Relaxed crystal structures

BiCuO2 (R-3m), relaxed in r2SCAN+rVV10:
{"group": "R-3m", "cell": {"a": 3.701, "c": 17.215}, "sites": [["Bi", "3a", 0, 0, 0], ["Cu", "3b", 0, 0, 0.5], ["O", "6c", 0, 0, 0.3956]]}

Ba2CuSb (Fm-3m), relaxed in r2SCAN+rVV10:
{"group": "Fm-3m", "cell": {"a": 8.175}, "sites": [["Ba", "8c", 0.25, 0.25, 0.25], ["Cu", "4a", 0, 0, 0], ["Sb", "4b", 0.5, 0.5, 0.5]]}

Ca2CuSb (Fm-3m), relaxed in r2SCAN+rVV10:
{"group": "Fm-3m", "cell": {"a": 7.365}, "sites": [["Ca", "8c", 0.25, 0.25, 0.25], ["Cu", "4a", 0, 0, 0], ["Sb", "4b", 0.5, 0.5, 0.5]]}

CuVO2 (R-3m), relaxed in r2SCAN+rVV10:
{"group": "R-3m", "cell": {"a": 2.913, "c": 17.521}, "sites": [["V", "3a", 0, 0, 0], ["Cu", "3b", 0, 0, 0.5], ["O", "6c", 0, 0, 0.3952]]}

YCuTe2 (R-3m), relaxed in r2SCAN+rVV10:
{"group": "R-3m", "cell": {"a": 4.249, "c": 20.166}, "sites": [["Y", "3a", 0, 0, 0], ["Cu", "3b", 0, 0, 0.5], ["Te", "6c", 0, 0, 0.242]]}

LuCuTe2 (R-3m), relaxed in r2SCAN+rVV10:
{"group": "R-3m", "cell": {"a": 4.185, "c": 20.06}, "sites": [["Lu", "3a", 0, 0, 0], ["Cu", "3b", 0, 0, 0.5], ["Te", "6c", 0, 0, 0.2437]]}

CuSbTe2 (R-3m), relaxed in r2SCAN+rVV10:
{"group": "R-3m", "cell": {"a": 4.143, "c": 20.322}, "sites": [["Sb", "3a", 0, 0, 0], ["Cu", "3b", 0, 0, 0.5], ["Te", "6c", 0, 0, 0.2385]]}
